Relaxed point defects in SiC (F-43m)

Each is one defect in a periodic cell, named by the atoms that it adds and removes. Nearby atoms may have rearranged, and its site needn't be the most stable one. Unless it was free, the lattice is the bulk crystal's, which may come from another functional.

One interstitial Cu atom (C36CuSi36, charge +3), loosely relaxed in r2SCAN:
73
Lattice="0 -4.3563 8.7126 8.7126 0 4.3563 -4.3563 8.7126 0" pbc="T T T"
C 1.094 1.076 1.079
C -1.102 3.254 1.075
Si 2.191 -0.026 2.137
Si -2.181 4.367 2.134
Si 0.008 2.172 2.153
Si 0.003 6.518 2.166
C 1.139 -1.158 3.199
C -1.094 1.078 3.23
C 1.083 3.266 3.249
C -1.089 5.428 3.242
C 3.244 1.061 3.261
C 3.259 5.442 3.259
C 1.078 7.617 3.258
Si 0.078 -0.153 4.23
Si 2.161 2.17 4.323
Si 0.01 4.359 4.333
Si -2.159 6.488 4.345
Si 2.167 6.527 4.346
Si 4.346 8.702 4.349
Si 4.342 -0.025 4.352
Si 6.527 2.13 4.377
Si 4.31 4.338 4.361
C 3.25 -1.104 5.434
C 1.084 1.085 5.445
C 5.424 1.069 5.447
C -1.091 3.303 5.435
C 3.227 3.259 5.44
C -3.272 5.436 5.43
C 1.082 5.447 5.436
C 5.432 5.433 5.412
C 3.26 7.62 5.434
Cu -1.091 1.096 5.454
Si -0.002 -2.214 6.537
Si 2.172 -0.042 6.543
Si 6.509 -0.031 6.518
Si 4.317 2.159 6.499
Si -2.192 4.361 6.533
Si 2.183 4.372 6.525
Si -0.008 6.518 6.529
Si 4.341 6.504 6.49
Si 0.109 2.298 6.655
C 5.376 3.318 7.546
C 1.082 -1.109 7.62
C 5.435 -1.104 7.612
C -1.093 1.081 7.638
C 3.256 1.088 7.616
C -3.268 3.273 7.618
C -1.088 5.437 7.62
C 3.261 5.458 7.605
C 1.146 3.325 7.682
Si 6.424 2.296 8.579
Si 2.175 -2.198 8.702
Si 6.509 -2.205 8.696
Si 0.01 -0.028 8.713
Si 4.346 -0.036 8.686
Si -2.2 2.178 8.703
Si 2.202 2.164 8.738
Si -0.004 4.366 8.731
Si 4.329 4.374 8.703
C 5.436 -3.27 9.808
C 3.267 -1.095 9.796
C 7.614 -1.146 9.793
C 1.089 1.083 9.789
C 5.431 1.087 9.79
C -1.079 3.25 9.781
C 3.275 3.271 9.798
Si 4.319 -2.222 10.884
Si 2.176 -0.011 10.875
Si 4.349 2.183 10.901
Si 2.171 4.343 10.896
Si 6.421 -0.154 10.988
C 7.613 -3.279 11.981
C 5.374 -1.159 12.033

One interstitial Cu atom (C36CuSi36, charge +2, atomic moments summing to 0.7 μB), loosely relaxed in r2SCAN:
73
Lattice="0 -4.3563 8.7126 8.7126 0 4.3563 -4.3563 8.7126 0" pbc="T T T"
C 1.089 1.074 1.079
C -1.103 3.252 1.076
Si 2.192 -0.018 2.14
Si -2.181 4.371 2.135
Si 0.006 2.175 2.156
Si 0.002 6.524 2.164
C 1.139 -1.161 3.197
C -1.097 1.073 3.23
C 1.081 3.262 3.25
C -1.088 5.428 3.242
C 3.243 1.061 3.263
C 3.261 5.435 3.257
C 1.08 7.611 3.258
Si 0.087 -0.148 4.231
Si 4.344 -0.023 4.348
Si 2.161 2.176 4.325
Si 0.009 4.362 4.331
Si -2.159 6.493 4.345
Si 2.171 6.529 4.343
Si 6.527 2.132 4.377
Si 4.316 4.342 4.362
Si 4.349 8.703 4.35
C 3.253 -1.106 5.434
Cu -1.096 1.089 5.443
C 1.086 1.077 5.44
C 5.424 1.066 5.448
C -1.092 3.303 5.435
C 3.23 3.256 5.437
C -3.273 5.435 5.43
C 1.085 5.442 5.434
C 5.434 5.433 5.41
C 3.263 7.614 5.434
Si -0.001 -2.211 6.539
Si 2.173 -0.036 6.542
Si 6.51 -0.032 6.517
Si 4.316 2.162 6.499
Si -2.191 4.365 6.536
Si 2.184 4.375 6.522
Si -0.008 6.52 6.525
Si 4.344 6.504 6.493
Si 0.103 2.3 6.647
C 5.376 3.317 7.548
C 1.08 -1.109 7.618
C 5.435 -1.107 7.615
C -1.094 1.077 7.637
C 3.256 1.083 7.616
C -3.268 3.268 7.617
C -1.09 5.439 7.62
C 3.26 5.453 7.606
C 1.144 3.32 7.677
Si 6.421 2.297 8.582
Si 2.173 -2.191 8.706
Si 6.509 -2.204 8.697
Si 0.009 -0.024 8.714
Si 4.345 -0.031 8.689
Si -2.195 2.183 8.703
Si 2.2 2.167 8.735
Si -0.006 4.371 8.729
Si 4.327 4.376 8.706
C 5.435 -3.274 9.81
C 3.265 -1.099 9.798
C 7.613 -1.148 9.792
C 1.089 1.081 9.79
C 5.428 1.081 9.792
C -1.082 3.253 9.781
C 3.275 3.265 9.8
Si 4.32 -2.218 10.885
Si 2.174 -0.008 10.877
Si 4.351 2.186 10.903
Si 2.171 4.344 10.894
Si 6.423 -0.149 10.995
C 7.612 -3.282 11.981
C 5.376 -1.163 12.032

One interstitial Cu atom (C72CuSi72, charge +1), relaxed in r2SCAN:
145
Lattice="-8.7126 -6.5345 6.5345 -8.7126 -6.5345 -6.5345 8.7126 -6.5345 6.5345" pbc="T T T"
C -9.809 -7.619 -5.437
Si -8.725 -8.706 -4.341
Si -6.54 -6.519 -4.342
C -9.803 -9.8 -3.263
C -5.446 -9.802 -3.264
C -7.624 -7.621 -3.264
C -5.447 -5.438 -3.264
Si -13.058 -10.875 -2.185
Si -4.358 -10.891 -2.176
Si -10.891 -8.712 -2.178
Si -6.535 -8.712 -2.178
Si -4.359 -6.533 -2.181
C -14.145 -11.952 -1.075
C -11.98 -9.797 -1.09
C -7.623 -9.803 -1.092
C -3.266 -9.8 -1.093
C -9.804 -7.624 -1.093
C -5.446 -7.621 -1.092
C -3.272 -5.447 -1.092
Si -13.065 -13.063 0.005
Si -0.024 -13.042 0.025
Si -10.896 -10.892 -0.008
Si -6.539 -10.905 -0.015
Si -2.183 -10.883 0.002
Si -8.725 -8.718 -0.015
Si -4.345 -8.706 -0.016
Si 0 -8.709 0.001
Si -6.531 -6.519 -0.016
Si -2.175 -6.53 -0.008
Si -0.005 -4.36 0.005
Si -4.355 -4.348 -0.007
Si -2.191 -2.171 0.013
C -14.145 -14.143 1.114
C -11.981 -11.979 1.089
C -7.626 -11.989 1.079
C -3.268 -11.979 1.089
C 1.086 -11.969 1.098
C -9.81 -9.805 1.08
C -5.432 -9.816 1.062
C -1.086 -9.798 1.086
C -7.638 -7.608 1.062
C -3.261 -7.619 1.079
C 1.089 -7.626 1.095
C -5.444 -5.436 1.079
C -1.089 -5.444 1.089
C -3.271 -3.264 1.091
C 1.074 -3.281 1.115
Si -6.535 -8.712 2.053
Si -13.058 -15.252 2.193
Si -4.358 -15.244 2.177
Si -10.896 -13.076 2.175
Si -6.539 -13.084 2.164
Si -2.183 -13.066 2.185
Si -13.072 -10.889 2.178
Si -8.738 -10.917 2.151
Si -4.353 -10.896 2.173
Si -0.004 -10.883 2.185
Si -10.905 -8.718 2.165
Si -2.166 -8.705 2.165
Si 2.177 -8.711 2.185
Si -4.333 -6.508 2.151
Si 0.001 -6.533 2.179
Si 2.182 -4.369 2.194
Si -2.174 -4.348 2.176
C -7.671 -9.849 3.218
C -5.399 -7.575 3.219
C -9.803 -16.331 3.268
C -11.98 -14.158 3.27
C -7.624 -14.16 3.265
C -3.267 -14.161 3.268
C -9.811 -11.988 3.263
C -5.432 -12.006 3.252
C -1.087 -11.981 3.269
C -11.982 -9.802 3.266
C -3.243 -9.815 3.253
C 1.087 -9.797 3.269
C -9.827 -7.609 3.252
C -1.089 -7.621 3.265
C 3.268 -7.625 3.27
C 1.09 -5.45 3.272
C -3.261 -5.436 3.263
Si -8.725 -13.083 4.35
Si -10.904 -10.903 4.35
Si -2.166 -6.521 4.35
Si -8.725 -17.409 4.362
Si -10.892 -15.246 4.356
Si -6.535 -15.246 4.356
Si -4.345 -13.083 4.362
Si 0 -13.067 4.358
Si -6.535 -11.014 4.355
Si -2.167 -10.903 4.362
Si 2.177 -10.883 4.356
Si -8.835 -8.713 4.356
Cu -6.534 -8.714 4.352
Si -4.235 -8.711 4.357
Si -0.002 -8.712 4.356
Si 4.356 -8.712 4.356
Si 2.178 -6.541 4.357
Si -6.535 -6.411 4.356
Si 0.001 -4.356 4.354
C -9.809 -18.504 5.449
C -7.624 -16.332 5.447
C -9.804 -14.16 5.444
C -5.447 -14.16 5.447
C -3.261 -11.988 5.449
C 1.089 -11.973 5.44
C -1.089 -9.803 5.447
C 3.268 -9.798 5.442
C 1.087 -7.627 5.442
C 5.445 -7.621 5.447
C 3.267 -5.451 5.441
C -1.086 -5.442 5.443
C -7.639 -12.005 5.459
C -9.827 -9.815 5.459
C -5.4 -9.849 5.493
C -7.67 -7.577 5.492
C -3.243 -7.608 5.46
Si -6.539 -17.408 6.548
Si -4.358 -15.248 6.535
Si -6.531 -13.083 6.548
Si -2.175 -13.075 6.537
Si 0.001 -10.89 6.534
Si -2.166 -8.718 6.547
Si 2.178 -8.712 6.528
Si -0.003 -6.542 6.527
Si 4.354 -6.534 6.534
Si -4.333 -10.916 6.56
Si -6.536 -8.712 6.657
C -5.447 -16.33 7.629
C -3.271 -14.16 7.621
C -5.444 -11.988 7.633
C -1.089 -11.979 7.624
C -3.261 -9.804 7.632
C 1.089 -9.797 7.617
C -1.086 -7.626 7.626
C 3.266 -7.628 7.617
Si -4.354 -13.075 8.72
Si -0.005 -13.063 8.707
Si -2.174 -10.892 8.719
Si 2.182 -10.875 8.698
Si 0.001 -8.714 8.711
C -3.271 -11.976 9.804
C 1.074 -11.953 9.787
C 3.266 -9.798 9.8
Si -2.191 -13.056 10.896

One interstitial B atom (BC36Si36, charge +1), loosely relaxed in r2SCAN:
73
Lattice="0 -4.3563 8.7126 8.7126 0 4.3563 -4.3563 8.7126 0" pbc="T T T"
C 1.074 1.086 1.115
C -1.086 3.253 1.126
Si 2.201 0.013 2.177
Si 0.004 2.178 2.218
Si -2.167 4.384 2.179
Si 0.015 6.546 2.182
C 1.109 -1.088 3.261
C -1.158 1.023 3.327
C 3.279 1.098 3.267
C 1.099 3.267 3.287
C 3.303 5.44 3.257
C -1.075 5.455 3.266
C 1.105 7.631 3.27
Si 2.195 6.536 4.347
Si 0.17 0.028 4.381
Si 4.358 0.002 4.355
Si 2.218 2.198 4.368
Si 6.544 2.169 4.385
Si -2.156 2.347 4.384
Si 0.024 4.389 4.36
Si 4.365 4.368 4.381
Si -2.159 6.535 4.358
C 3.27 -1.09 5.442
C 5.435 1.088 5.449
C -3.285 5.483 5.443
C 1.111 5.451 5.438
C 3.274 7.624 5.435
C 1.155 1.113 5.469
C -1.074 3.341 5.469
C 3.288 3.277 5.456
C 5.451 5.462 5.453
Si -0.002 -2.135 6.536
Si 2.211 0.007 6.548
Si 6.501 -0.034 6.493
Si -0.026 2.154 6.515
Si 4.362 2.182 6.54
Si 2.178 4.353 6.53
Si -0.011 6.517 6.517
Si 4.354 6.542 6.533
Si -2.182 4.405 6.554
C 1.09 -1.069 7.633
C 5.426 -1.112 7.603
C 3.282 1.096 7.627
C -3.251 3.276 7.624
C 1.085 3.261 7.616
C 5.446 3.298 7.624
C 3.265 5.448 7.609
C -1.095 5.457 7.64
C -1.065 1.105 7.704
Si 0.002 -4.343 8.712
Si 2.174 -2.177 8.73
Si 6.504 -2.22 8.681
Si 4.323 -0.033 8.687
Si -2.167 2.206 8.75
Si 2.184 2.181 8.712
Si 0.001 4.354 8.708
Si 4.347 4.386 8.716
Si 0.027 0.004 8.764
B 6.997 0.46 9.181
C 7.561 -1.025 9.738
C 5.505 1.022 9.738
C 5.445 -3.276 9.8
C 3.27 -1.099 9.811
C 1.113 1.095 9.823
C -1.075 3.282 9.815
C 3.296 3.261 9.797
Si 4.367 -2.183 10.888
Si 2.196 0.003 10.897
Si 4.39 2.184 10.889
Si 2.192 4.359 10.89
Si 6.561 0.027 11.066
C 7.625 -3.24 11.97
C 5.45 -1.095 12.009

One interstitial B atom (BC36Si36, charge +2, atomic moments summing to 0.4 μB), loosely relaxed in r2SCAN:
73
Lattice="0 -4.3563 8.7126 8.7126 0 4.3563 -4.3563 8.7126 0" pbc="T T T"
C 1.077 1.089 1.113
C -1.085 3.256 1.124
Si 2.205 0.014 2.176
Si 0.016 2.189 2.207
Si -2.166 4.386 2.18
Si 0.016 6.547 2.185
C 1.118 -1.093 3.256
C 3.281 1.099 3.271
C 1.099 3.265 3.287
C 3.301 5.441 3.259
C -1.074 5.454 3.27
C 1.105 7.631 3.271
C -1.153 1.026 3.356
Si 2.191 6.538 4.35
Si 0.185 0.014 4.367
Si 4.362 0.002 4.355
Si 2.217 2.2 4.366
Si 6.545 2.171 4.385
Si -2.168 2.362 4.37
Si 0.025 4.384 4.358
Si 4.363 4.369 4.385
Si -2.156 6.534 4.358
C 3.27 -1.087 5.442
C 1.108 5.449 5.44
C -3.283 5.481 5.445
C 3.275 7.629 5.438
C 1.137 1.115 5.468
C 5.443 1.092 5.452
C -1.072 3.32 5.47
C 3.286 3.277 5.459
C 5.454 5.463 5.454
Si 0.01 -2.145 6.549
Si 2.208 0.005 6.547
Si 6.498 -0.038 6.49
Si 0.006 2.185 6.543
Si 4.363 2.184 6.54
Si 2.182 4.357 6.534
Si -0.014 6.517 6.515
Si 4.357 6.543 6.533
Si -2.182 4.396 6.555
C 1.09 -1.067 7.63
C 5.425 -1.111 7.603
C 3.281 1.097 7.63
C -3.251 3.274 7.625
C 1.096 3.272 7.63
C 5.44 3.304 7.62
C -1.095 5.454 7.637
C 3.269 5.455 7.618
C -1.064 1.11 7.682
Si 0.003 -4.343 8.712
Si 2.176 -2.174 8.725
Si 6.498 -2.221 8.677
Si 4.317 -0.037 8.682
Si -2.168 2.207 8.746
Si 2.188 2.181 8.719
Si 0.002 4.359 8.713
Si 4.347 4.385 8.719
Si 0.028 0.006 8.758
B 6.904 0.368 9.085
C 7.563 -0.996 9.74
C 5.536 1.025 9.742
C 5.452 -3.27 9.805
C 3.272 -1.093 9.811
C 1.11 1.097 9.821
C -1.074 3.281 9.814
C 3.297 3.26 9.802
Si 4.366 -2.181 10.893
Si 2.193 0.004 10.898
Si 4.38 2.192 10.903
Si 2.191 4.359 10.895
Si 6.55 0.014 11.08
C 7.627 -3.238 11.97
C 5.444 -1.097 12.015

One interstitial B atom (BC72Si72, charge +3), relaxed in r2SCAN:
145
Lattice="-8.7126 -6.5345 6.5345 -8.7126 -6.5345 -6.5345 8.7126 -6.5345 6.5345" pbc="T T T"
Si -8.723 -8.716 -4.339
Si -6.537 -6.526 -4.338
C -5.445 -9.799 -3.268
C -7.626 -7.627 -3.268
C -5.446 -5.443 -3.265
Si -13.061 -10.873 -2.175
Si -10.892 -8.713 -2.178
Si -6.536 -8.713 -2.178
Si -8.711 -6.535 -2.179
Si -4.36 -6.534 -2.178
C -14.148 -11.965 -1.077
C -9.799 -11.974 -1.082
C -11.974 -9.798 -1.082
C -7.626 -9.799 -1.088
C -3.261 -9.808 -1.094
C -9.81 -7.617 -1.093
C -5.446 -7.626 -1.089
C -3.273 -5.451 -1.083
Si -13.06 -13.057 0.012
Si -8.712 -13.067 0.002
Si -0.016 -13.056 0.013
Si -10.888 -10.89 0.004
Si -6.536 -10.899 -0.018
Si -2.175 -10.894 -0.002
Si -8.723 -8.71 -0.018
Si -4.347 -8.715 -0.018
Si 0.001 -8.713 0
Si -6.536 -6.526 -0.018
Si -2.183 -6.535 0.004
Si -4.359 -4.357 0.001
Si -0.012 -4.368 0.01
Si -2.2 -2.18 0.008
C -9.798 -14.151 1.095
C -14.148 -14.147 1.105
C -11.977 -11.974 1.095
C -7.616 -11.963 1.107
C -3.263 -11.984 1.084
C 1.096 -11.996 1.072
C -9.789 -9.789 1.106
C -5.435 -9.813 1.074
C -1.086 -9.808 1.083
C -7.635 -7.613 1.075
C -3.282 -7.635 1.106
C 1.087 -7.626 1.091
C -5.455 -5.462 1.104
C -1.094 -5.45 1.094
C -3.272 -3.274 1.095
C 1.077 -3.279 1.102
C -1.076 -1.101 1.072
Si -6.534 -8.712 2.05
Si -13.06 -15.244 2.196
Si -10.888 -13.065 2.179
Si -6.535 -13.087 2.17
Si -2.175 -13.07 2.174
Si -13.075 -10.886 2.182
Si -8.729 -10.903 2.165
Si -4.345 -10.901 2.167
Si 0 -10.892 2.176
Si -10.913 -8.709 2.171
Si -2.158 -8.714 2.171
Si 2.177 -8.712 2.182
Si -4.343 -6.52 2.165
Si 0.003 -6.538 2.182
Si -2.183 -4.36 2.179
Si 2.177 -4.364 2.197
C -5.445 -16.337 3.27
C -11.974 -14.151 3.271
C -7.625 -14.157 3.27
C -3.261 -14.162 3.261
C -9.788 -11.963 3.28
C -5.435 -11.993 3.255
C -1.086 -11.986 3.261
C -11.981 -9.799 3.269
C -3.252 -9.812 3.258
C 1.089 -9.806 3.263
C -5.526 -7.704 3.347
C -9.817 -7.612 3.257
C -1.09 -7.625 3.27
C 3.265 -7.619 3.263
C -3.282 -5.462 3.28
C 1.087 -5.447 3.27
C -1.097 -3.274 3.271
C -7.542 -9.719 3.351
Si -8.722 -17.408 4.352
Si -10.891 -15.247 4.356
Si -6.535 -15.247 4.356
Si -8.722 -13.086 4.359
Si -4.348 -13.086 4.353
Si -6.533 -11.018 4.358
Si -10.914 -10.899 4.358
Si -2.158 -10.899 4.355
Si 2.177 -10.887 4.356
Si -8.843 -8.712 4.358
B -6.543 -8.713 4.355
Si -4.231 -8.712 4.357
Si 0.008 -8.712 4.357
Si 4.347 -8.712 4.357
Si -2.159 -6.527 4.359
Si 2.177 -6.537 4.357
Si -6.533 -6.407 4.356
Si 0.001 -4.357 4.358
Si 4.353 -4.356 4.355
C -7.626 -16.336 5.442
C -5.445 -14.157 5.443
C -3.283 -11.964 5.433
C 1.087 -11.978 5.442
C -1.089 -9.799 5.444
C 3.265 -9.806 5.449
C -5.525 -9.722 5.366
C -7.542 -7.706 5.363
C 1.09 -7.619 5.45
C 5.445 -7.625 5.444
C 3.268 -5.446 5.443
C -9.81 -14.161 5.452
C -7.634 -11.995 5.457
C -9.818 -9.814 5.456
C -3.254 -7.612 5.457
Si -6.537 -17.406 6.543
Si -4.36 -15.246 6.535
Si -6.534 -13.088 6.544
Si -2.183 -13.065 6.534
Si -4.343 -10.904 6.548
Si 0.003 -10.887 6.531
Si -2.158 -8.71 6.542
Si 2.178 -8.712 6.531
Si 4.352 -6.538 6.531
Si -6.534 -8.713 6.662
C -5.446 -16.333 7.625
C -3.272 -14.151 7.618
C -5.454 -11.963 7.608
C -1.093 -11.976 7.619
C -3.282 -9.789 7.607
C 1.088 -9.799 7.621
C 3.268 -7.626 7.622
Si -4.358 -13.067 8.712
Si -0.011 -13.058 8.702
Si -2.182 -10.89 8.708
Si 2.178 -10.872 8.704
Si 0.003 -8.711 8.712
Si 4.353 -8.713 8.712
C -3.272 -11.973 9.795
C 1.079 -11.966 9.79
C -1.096 -9.798 9.794
Si -2.2 -13.061 10.889
C -1.075 -11.996 11.967

One interstitial Mg atom (C72MgSi72, charge +2), relaxed in r2SCAN:
145
Lattice="-8.7126 -6.5345 6.5345 -8.7126 -6.5345 -6.5345 8.7126 -6.5345 6.5345" pbc="T T T"
C -9.808 -7.627 -5.44
Si -8.728 -8.709 -4.334
Si -6.537 -6.517 -4.333
C -9.806 -9.804 -3.261
C -7.623 -7.623 -3.265
C -5.443 -5.438 -3.261
Si -13.054 -10.867 -2.183
Si -10.892 -8.712 -2.18
Si -6.535 -8.713 -2.178
Si -8.71 -6.533 -2.179
Si -4.359 -6.534 -2.177
C -9.798 -11.974 -1.087
C -14.139 -11.943 -1.07
C -11.977 -9.794 -1.088
C -7.624 -9.802 -1.093
C -3.265 -9.804 -1.097
C -9.806 -7.621 -1.097
C -5.446 -7.623 -1.092
C -3.272 -5.451 -1.086
Si -13.06 -13.058 0.01
Si -0.03 -13.039 0.029
Si -10.895 -10.889 -0.005
Si -6.539 -10.908 -0.024
Si -2.181 -10.886 -0.001
Si -8.729 -8.716 -0.024
Si -4.342 -8.71 -0.023
Si -6.532 -6.518 -0.023
Si -2.175 -6.536 -0.004
Si -4.358 -4.351 -0.007
Si -0.01 -4.367 0.01
Si -2.201 -2.174 0.015
C -9.797 -14.155 1.094
C -14.138 -14.138 1.125
C -11.978 -11.976 1.092
C -7.622 -11.985 1.082
C -3.266 -11.983 1.085
C 1.092 -11.975 1.094
C -9.808 -9.798 1.083
C -5.427 -9.822 1.053
C -1.084 -9.805 1.083
C -7.644 -7.605 1.053
C -3.262 -7.627 1.083
C 1.088 -7.631 1.096
C -5.448 -5.44 1.082
C -1.091 -5.449 1.092
C -3.273 -3.269 1.094
C 1.069 -3.286 1.123
Si -6.535 -8.714 1.999
Si -8.743 -10.92 2.148
Si -4.327 -6.504 2.148
Si -13.054 -15.251 2.202
Si -10.894 -13.073 2.179
Si -6.539 -13.092 2.159
Si -2.181 -13.069 2.182
Si -13.072 -10.887 2.181
Si -4.347 -10.901 2.167
Si 0.002 -10.886 2.183
Si -10.912 -8.715 2.162
Si -2.156 -8.71 2.161
Si 2.178 -8.714 2.186
Si 0.003 -6.538 2.181
Si -2.176 -4.351 2.178
Si 2.18 -4.374 2.2
C -5.428 -12.014 3.247
C -7.658 -9.835 3.234
C -3.232 -9.822 3.247
C -9.836 -7.602 3.248
C -5.412 -7.59 3.232
C -9.805 -16.329 3.265
C -5.446 -16.332 3.265
C -11.977 -14.156 3.275
C -7.624 -14.16 3.266
C -3.265 -14.164 3.264
C -9.807 -11.985 3.271
C -1.084 -11.986 3.264
C -11.98 -9.801 3.267
C 1.089 -9.801 3.269
C -1.089 -7.624 3.267
C 3.267 -7.625 3.268
C 1.087 -5.452 3.273
C -3.262 -5.439 3.27
C 3.266 -3.268 3.269
Si -8.727 -17.403 4.358
Si -10.891 -15.248 4.356
Si -6.535 -15.247 4.356
Si -8.728 -13.092 4.353
Si -4.343 -13.091 4.358
Si -6.536 -11.069 4.357
Si -10.913 -10.907 4.353
Si -2.156 -10.907 4.359
Si 2.179 -10.884 4.356
Si -8.891 -8.712 4.357
Mg -6.535 -8.713 4.356
Si -4.178 -8.713 4.355
Si 0.003 -8.713 4.356
Si 4.353 -8.712 4.356
Si -2.157 -6.518 4.352
Si 2.177 -6.542 4.355
Si -6.534 -6.356 4.355
Si 0.001 -4.357 4.356
Si 4.353 -4.357 4.355
C -9.806 -18.508 5.442
C -7.623 -16.334 5.445
C -9.805 -14.166 5.448
C -5.445 -14.161 5.445
C -3.263 -11.986 5.441
C 1.088 -11.973 5.439
C -1.089 -9.801 5.446
C 3.267 -9.799 5.443
C 1.087 -7.624 5.443
C 5.444 -7.622 5.445
C 3.267 -5.452 5.438
C -7.643 -12.016 5.466
C -9.837 -9.821 5.465
C -5.412 -9.836 5.479
C -7.657 -7.589 5.479
C -3.234 -7.603 5.464
Si -8.71 -15.249 6.535
Si -4.359 -15.247 6.535
Si -2.175 -13.073 6.533
Si 0.003 -10.887 6.531
Si -2.157 -8.715 6.55
Si 2.178 -8.712 6.525
Si 0 -6.54 6.528
Si 4.352 -6.536 6.531
Si -6.537 -17.402 6.552
Si -6.531 -13.093 6.552
Si -4.327 -10.921 6.564
Si -6.534 -8.712 6.713
C -5.444 -16.33 7.63
C -3.273 -14.155 7.618
C -5.449 -11.986 7.629
C -1.091 -11.976 7.619
C -3.262 -9.798 7.629
C 1.087 -9.794 7.615
C 3.268 -7.629 7.615
Si -4.358 -13.075 8.718
Si -0.009 -13.058 8.702
Si -2.175 -10.89 8.717
Si 2.181 -10.866 8.693
Si 0.002 -8.711 8.711
Si 4.353 -8.712 8.71
C -3.273 -11.974 9.798
C 1.072 -11.944 9.78
Si -2.201 -13.052 10.894

One interstitial N atom (C36NSi36, charge -3), loosely relaxed in r2SCAN:
73
Lattice="0 -4.3563 8.7126 8.7126 0 4.3563 -4.3563 8.7126 0" pbc="T T T"
C 1.101 1.085 1.071
C -1.086 3.268 1.087
Si -0.005 2.168 2.147
Si 2.166 0.007 2.192
Si -2.181 4.348 2.184
Si 2.19 4.356 2.187
Si -0.002 6.544 2.163
C -1.091 1.076 3.082
C 3.276 1.095 3.245
C -1.085 5.464 3.243
C 1.075 -1.081 3.274
C 1.091 3.266 3.265
C 3.258 5.444 3.286
C 1.089 7.622 3.267
Si 4.341 0.003 4.348
Si 6.527 2.19 4.349
Si -2.191 6.54 4.347
Si -0.086 0.07 4.432
Si -2.095 2.099 4.434
Si 2.219 2.177 4.357
Si 0.002 4.394 4.351
Si 4.378 4.363 4.352
Si 2.185 6.527 4.362
Si 4.358 8.702 4.366
C 3.283 -1.116 5.441
N -1.089 1.089 5.442
C 1.269 1.084 5.431
C 5.423 1.084 5.426
C 3.288 3.282 5.437
C -1.079 3.452 5.44
C -3.268 5.443 5.445
C 1.11 5.457 5.444
C 3.268 7.6 5.435
C 5.436 5.451 5.462
Si -0.078 2.101 6.449
Si -0.01 -2.212 6.533
Si 2.208 0.001 6.522
Si 6.532 -0.002 6.496
Si 4.364 2.182 6.543
Si 2.176 4.336 6.529
Si -2.168 4.386 6.528
Si 0.012 6.526 6.535
Si 4.352 6.535 6.552
C 1.089 -1.091 7.622
C 5.445 -1.092 7.624
C 3.267 1.084 7.621
C -3.264 3.268 7.624
C 1.077 3.258 7.609
C 5.457 3.256 7.632
C 3.261 5.42 7.608
C -1.087 5.462 7.635
C -1.086 1.102 7.803
Si 2.179 -2.18 8.712
Si 6.533 -2.223 8.712
Si 0 0.012 8.741
Si 4.327 0.004 8.723
Si 2.172 2.186 8.697
Si -0.004 4.342 8.701
Si 4.367 4.346 8.706
Si -2.177 2.178 8.752
C 5.42 -3.287 9.796
C 7.611 -1.276 9.805
C 3.253 -1.105 9.803
C 1.115 1.091 9.817
C 5.265 1.09 9.81
C -1.096 3.293 9.814
C 3.25 3.289 9.804
Si 6.615 0.078 10.813
Si 4.369 -2.169 10.886
Si 4.322 2.18 10.89
Si 2.17 4.368 10.888
C 7.62 -3.287 12.004
C 5.454 -1.08 11.968

One interstitial N atom (C36NSi36, charge -1), loosely relaxed in r2SCAN:
73
Lattice="0 -4.3563 8.7126 8.7126 0 4.3563 -4.3563 8.7126 0" pbc="T T T"
Si -4.334 8.694 0.009
C 1.104 1.078 1.094
C -1.053 3.262 1.108
Si 2.197 0 2.183
Si 0.014 2.169 2.194
Si -2.158 4.382 2.161
Si 2.215 4.371 2.201
Si 0.026 6.55 2.183
C 1.103 -1.088 3.268
C -1.088 1.087 3.257
C 3.281 1.104 3.27
C 1.105 3.277 3.27
C -1.064 5.46 3.256
C 3.285 5.467 3.282
C 1.099 7.645 3.278
Si -0.015 -0.009 4.366
Si 4.362 0.013 4.366
Si -2.183 2.182 4.368
Si 2.182 2.187 4.358
Si 6.564 2.156 4.399
Si 0.011 4.37 4.357
Si 4.391 4.384 4.35
Si -2.162 6.529 4.352
Si 2.189 6.548 4.369
C 3.27 -1.085 5.446
C 1.071 1.088 5.423
C -1.062 3.288 5.438
C 3.278 3.289 5.427
C -3.216 5.409 5.44
C 1.098 5.464 5.447
C 5.472 5.468 5.43
C 5.45 1.086 5.466
C 3.275 7.628 5.456
Si 4.365 -2.171 6.545
Si 2.146 0.004 6.506
Si -0.004 2.166 6.535
Si 4.362 2.207 6.532
Si -2.147 4.336 6.52
Si 2.19 4.374 6.53
Si 4.373 6.542 6.53
Si 0.082 -2.251 6.552
Si 6.538 0.011 6.554
C 3.185 1.117 7.55
C 1.128 -1.114 7.641
C 5.444 -1.07 7.648
C -3.251 3.251 7.599
C 1.087 3.29 7.61
C 5.467 3.326 7.569
C -1.079 5.444 7.626
C 3.271 5.468 7.616
C -0.936 1.057 7.751
Si 4.245 0.03 8.628
Si 2.203 -2.195 8.728
Si 6.551 -2.164 8.739
Si -2.144 2.16 8.693
Si 2.167 2.211 8.701
Si 0.012 4.372 8.712
Si 4.371 4.371 8.693
Si 0.1 -0.015 8.788
C 5.061 1.355 9.531
C 5.434 -3.233 9.809
C 7.746 -1.209 9.837
C 3.273 -1.085 9.808
C 1.15 1.104 9.846
C -1.07 3.274 9.797
C 3.193 3.364 9.783
N 6.306 0.961 10.051
Si 4.377 -2.148 10.894
Si 4.254 2.278 10.856
Si 2.155 4.406 10.895
Si 6.807 -0.175 11.076
C 7.649 -3.282 12.002
C 5.49 -1.108 12.016
